Relaxed structures from a DFT study of an extra H atom in amorphous Ti35Si22N43

They can include metastable forms, forms that only their symmetry keeps from distorting, and reference structures, such as a clean host or a free molecule. Many lattices were held, and may come from another functional. Learned potentials proposed many of the starting structures, and made any amorphous part.

A cell of the glass with one added H atom (1 H, 50 N, 26 Si and 40 Ti atoms), relaxed in r2SCAN:
117
Lattice="10.9218 0.0246 -0.2011 0.0218 11.1882 -0.069 -0.2009 -0.0712 10.9122" pbc="T T T"
Ti 9.283 5.053 -0.068
Ti 9.903 9.023 -0.126
N 9.436 7.163 -0.022
Si 8.101 0.588 0.118
Ti 10.292 2.115 0.259
N 0.967 9.608 0.323
N 4.621 1.05 0.431
Ti 6.946 9.52 0.357
N 6.556 7.518 0.499
Ti 4.263 10.12 0.675
Ti 3.201 6.185 0.8
Ti 6.068 5.538 0.886
N 3.441 8.282 0.9
Si 1.092 -0.004 1.09
N 9.041 3.381 1.083
N 1.233 6.846 1.168
N 6.11 3.376 1.262
Si 1.761 8.464 1.354
N 3.12 3.043 1.53
Ti 6.26 1.123 1.688
Ti 8.261 7.375 1.664
Si 3.62 1.416 1.805
N 9.235 9.261 1.832
N 10.774 0.611 1.932
Si 1.432 3.198 1.925
N 5.844 10.253 1.92
N 2.614 0.025 1.987
Si 0.023 5.855 1.994
Ti 9.003 0.013 2.24
N 4.4 5.743 2.279
Ti 7.734 3.669 2.489
N 7.47 5.629 2.47
Ti 4.762 3.767 2.81
N 0.864 4.607 2.823
N 1.194 9.015 2.925
N 10.181 6.932 2.995
Si 10.429 8.686 3.007
N 7.799 1.443 3.145
N 4.662 1.629 3.175
N 7.015 8.062 3.431
Si 5.952 9.439 3.417
N 1.353 2.265 3.518
Ti 4.238 6.874 3.939
N 4.38 8.869 3.947
Ti 2.777 10.098 3.852
Ti 0.651 0.439 4.026
Si 7.087 6.404 3.964
N 6.404 3.53 4.127
N 9.602 3.436 4.202
Si 0.404 3.62 4.162
Si 8.877 1.879 4.431
Ti 6.169 1.557 4.514
N 3.708 4.009 4.518
N 9.708 8.782 4.613
Ti 3.087 2.033 4.707
Si 9.872 7.007 4.75
N 6.581 10.472 4.751
N 9.983 0.634 4.876
N 5.694 6.061 4.93
N 8.369 6.259 5.14
N 3.739 0.185 5.338
N 2.889 6.625 5.284
Ti 7.68 8.819 5.296
N 1.279 10.005 5.275
H 1.563 1.376 5.628
N 1.318 3.977 5.595
Ti 5.388 4.175 5.619
Si 2.777 4.908 5.651
N 8.004 1.954 5.939
Ti 4.828 9.689 5.894
N 0.223 6.716 6.014
Ti 8.633 4.127 6.134
Ti 1.701 8.116 6.064
Ti 10.448 10.106 6.087
N 5.207 2.239 6.225
N 5.934 8.166 6.332
Ti 2.124 0.004 6.681
Ti 7.579 11.133 6.732
Ti 9.963 1.577 6.823
Si 4.456 0.875 6.896
Ti 7.014 6.512 6.869
Si 0.419 3.672 7.094
N 6.8 4.49 7.104
Ti 4.258 6.956 7.063
N 3.719 4.905 7.155
N 5.737 10.996 7.445
Si 8.595 8.549 7.547
Ti 6.8 2.571 7.578
Si 0.339 5.964 7.565
N 0.329 0.285 7.776
Si 3.226 9.294 7.899
Si 9.153 5.654 8.24
Ti 6.012 9.046 8.261
Si -0.103 8.459 8.434
N 5.722 6.919 8.573
Si 2.154 7.373 8.701
Si 9.397 3.32 8.762
Ti 5.625 4.84 8.825
Si 3.255 0.955 8.872
Si 8.491 1.175 8.915
Ti 2.555 4.634 8.892
Ti 0.994 2.01 8.997
N 5.654 2.729 9.225
Si 8.143 10.044 9.227
Ti 1.201 10.448 9.223
N 2.829 2.655 9.306
Ti 5.646 0.496 9.635
Ti 7.481 6.975 9.702
N 5.094 9.66 10.023
N 7.105 5.024 10.197
Ti 0.202 6.532 10.17
Ti 4.683 7.626 10.24
N 4.144 5.125 10.35
Si 0.479 4.085 10.435
N 0.703 0.817 10.554
Ti 7.214 3.021 10.576
Ti 4.345 3.05 10.687

A cell of the glass with one added H atom (1 H, 50 N, 26 Si and 40 Ti atoms), relaxed in r2SCAN:
117
Lattice="11.4651 0.0231 -0.1139 0.0274 11.0748 -0.0716 -0.1102 -0.068 10.8842" pbc="T T T"
N 1.677 0.387 0.039
N 7.243 4.971 0.03
Ti 4.021 6.803 -0.049
N 4.068 3.107 0.107
Si 6.608 6.621 0.148
Si 7.396 2.038 0.15
N 7.07 9.793 0.175
Ti 10.727 8.127 0.432
N 4.643 0.157 0.635
Ti 2.69 4.355 0.756
Ti 2.942 1.557 0.888
Ti 5.606 4.187 0.887
Si 6.351 0.076 1.033
N 3.689 8.474 1.018
Ti 0.384 10.462 1.026
Si 9.521 2.261 1.074
Ti 8.139 8.407 1.161
Ti 8.761 5.222 1.316
N 9.742 9.999 1.279
N 1.473 2.88 1.522
N 4.038 5.677 1.724
N 9.552 6.992 1.747
Ti 0.05 4.232 1.957
Ti 2.114 7.605 2.036
N 0.438 8.604 2.146
Ti 5.311 7.394 2.222
Ti 3.676 10.133 2.205
N 9.118 1.441 2.659
Si 9.947 11 2.71
N 6.421 0.067 2.789
N 3.126 1.024 2.773
N 5.372 3.499 2.911
N 0.743 5.934 2.86
N 7.226 8.258 2.855
N 0.185 0.165 3.073
N 8.136 4.69 3.063
Ti 1.276 1.835 3.225
Si 4.456 4.959 3.239
Ti 10.813 7.326 3.24
Ti 4.933 1.568 3.364
Ti 9.34 3.164 3.492
N 4.818 9.075 3.482
Si 6.473 9.584 3.549
N 11.272 3.401 3.664
Ti 7.841 6.527 3.791
Ti 1.155 9.614 3.757
N 5.607 6.102 3.928
N 2.515 7.345 4.042
N 3.055 4.574 4.089
N 9.167 10.381 4.052
Si 1.842 5.767 4.191
Ti 6.73 3.908 4.34
Ti 7.755 0.703 4.387
Si 3.575 8.501 4.606
N 2.83 10.044 4.836
N 8.081 2.587 4.913
N 9.454 6.972 4.909
N 11.374 8.831 5.043
N 4.298 1.448 5.207
H 7.543 5.416 5.233
N 6.879 9.98 5.167
N 1.597 2.337 5.384
Si 0.358 3.567 5.385
Ti 8.971 9.081 5.413
Ti 4.871 10.54 5.374
Ti 3.468 3.208 5.567
Si 5.78 6.859 5.568
N 0.956 5.272 5.665
N 5.477 3.709 5.868
N 4.593 8.118 5.912
Ti 2.539 0.639 6.068
Ti 11.174 7.141 6.156
N 10.647 3.252 6.462
Si 11.247 9.87 6.478
Ti 8.339 6.395 6.578
Ti 8.688 2.687 6.742
Ti 5.578 1.868 6.779
Si 5.075 5.063 6.804
N 1.036 10.96 6.932
N 3.389 4.78 7.097
Si 1.884 5.533 7.195
Ti 7.004 10.263 7.153
Si 9.314 0.13 7.356
N 8.274 4.503 7.412
N 1.844 7.207 7.424
N 8.164 8.399 7.415
Ti -0.068 1.572 7.501
N 10.021 6.502 7.731
Ti 3.91 8.261 7.782
N 11.192 8.742 7.823
Si 4.531 10.958 7.902
Ti 10.203 4.561 8.034
Si 3.289 2.017 8.134
N 0.86 4.777 8.391
N 5.731 4.934 8.388
Si 9.616 8.079 8.361
N 5.502 9.587 8.58
Si 7.303 1.335 8.66
Si 1.178 8.081 8.767
Si 5.471 6.606 8.896
Ti 2.018 11.001 8.887
Si 1.391 3.137 8.973
Ti 7.341 3.95 9.16
Ti 4.011 4.223 9.249
N 2.544 9.057 9.16
Si 10.844 -0.032 9.279
Si 9.541 2.133 9.257
Ti 7.013 8.524 9.351
Ti 4.976 1.604 10.018
N 9.1 8.464 9.968
Si 0.852 5.546 10.052
N 2.619 5.493 10.097
N 0.507 7.256 10.136
Ti 4.224 9.585 10.221
Si 10.293 4.269 10.48
Ti 8.834 10.675 10.454
Ti 0.189 1.997 10.818

A cell of the glass with one added H atom (1 H, 50 N, 26 Si and 40 Ti atoms), relaxed in r2SCAN:
117
Lattice="11.0478 -0.1079 -0.0498 -0.1122 11.6351 0.0535 -0.0484 0.055 11.3222" pbc="T T T"
Si 8.093 5.789 0.012
N 3.309 6.134 0.038
N 8.772 0.731 0.228
N 3.939 10.199 0.214
Ti 5.961 3.259 0.5
N 8.172 7.47 0.478
Si 6.683 8.444 0.537
N 4.098 3.634 0.595
Si 10.829 4.766 0.794
N 5.193 1.222 0.995
Ti 3.303 1.929 1.008
N 9.096 4.85 1.112
Si 0.419 7.172 1.159
Si 3.632 5.101 1.376
Ti 9.813 8.895 1.413
Ti 9.586 0.639 1.923
Si 1.266 3.375 1.913
N 3.462 8.221 2.027
N 2.065 10.928 1.991
N 6.19 8.454 2.154
Ti 3.896 10.21 2.222
N 4.926 5.795 2.329
N 10.404 10.555 2.316
N 6.601 3.388 2.39
Ti 9.172 6.518 2.415
N 2.384 4.693 2.523
Si 4.873 7.484 2.662
Ti 1.679 8.628 2.755
Ti 5.42 1.689 2.862
N 9.829 2.28 2.941
N 8.217 0.014 3.03
N 3.545 1.931 3.139
Ti 8.624 3.883 3.077
Si 0.777 11.373 3.087
Si 6.097 4.859 3.219
N 9.019 8.32 3.242
Ti 0.778 5.687 3.448
N 5.095 11.281 3.366
Si 0.41 1.978 3.773
Ti 7.061 8.162 4.002
Ti 9.123 10.152 4.011
Si 6.698 11.388 3.965
N 9.709 5.584 4.066
Ti 2.645 3.442 4.178
N 1.461 7.328 4.211
N 5.084 7.807 4.349
N 3.047 9.82 4.28
Ti 3.429 0.447 4.52
N 6.726 1.336 4.582
Ti 8.839 1.57 4.567
N 7.066 9.962 4.84
Si 1.48 10.219 5.047
N 8.537 3.43 5.107
Ti 7.704 5.28 5.133
Ti 9.57 7.519 5.082
Ti 4.933 9.767 5.102
Ti 3.217 7.768 5.189
N 1.177 4.369 5.251
Si 4.902 4.566 5.355
N 3.869 5.939 5.735
N 7.67 7.265 5.835
Ti 10.469 4.863 5.879
N 9.623 9.508 5.907
Si 5.75 1.36 5.99
Si 0.918 7.275 5.981
N 4.668 11.552 6.056
Ti 5.607 7.067 6.312
Ti 0.99 2.655 6.443
Si 9.609 11.341 6.361
Si 3.823 2.676 6.453
N 4.194 8.816 6.628
Ti 7.765 9.092 6.732
Si 1.21 0.036 6.858
Ti 2.4 5.348 6.87
Ti 8.48 3.018 7.098
N 6.973 1.397 7.238
N 10.5 3.358 7.201
Ti 0.067 9.282 7.22
Si 6.435 4.645 7.3
Ti 8.323 6.388 7.714
Ti 4.532 10.64 7.755
Si 7.569 11.519 7.771
N 6.435 10.191 7.856
Si -0.064 6.774 8.03
Ti 3.302 7.876 8.11
H 1.65 2.426 8.204
N 5.274 7.166 8.303
Ti 5.636 2.35 8.528
N 8.15 8.228 8.572
Si 2.133 10.256 8.593
N 5.4 4.324 8.71
N 2.955 5.866 8.669
Ti 2.768 1.07 8.902
Ti 10.268 4.364 8.994
N 4.7 0.567 9.059
Ti 6.242 8.597 9.128
N 8.248 0.163 9.273
N 8.987 2.944 9.309
Ti 7.403 4.202 9.502
N 8.792 5.74 9.735
Ti 4.765 5.938 9.793
Si 10.87 10.175 9.832
Ti 9.511 7.808 9.9
Si 8.256 1.658 10.125
Ti 1.703 6.011 10.134
Si 1.286 8.516 10.179
N 6.664 2.349 10.272
N 0.373 4.636 10.576
N 2.492 1.102 10.79
N 5.46 7.78 10.808
Si 8.22 10.888 10.774
N 9.46 9.716 10.855
Ti 5.102 11.565 10.92
N 6.529 5.071 11.121
N 6.728 10.103 11.092
Ti 3.596 8.219 11.272
Ti 1.996 10.9 11.296
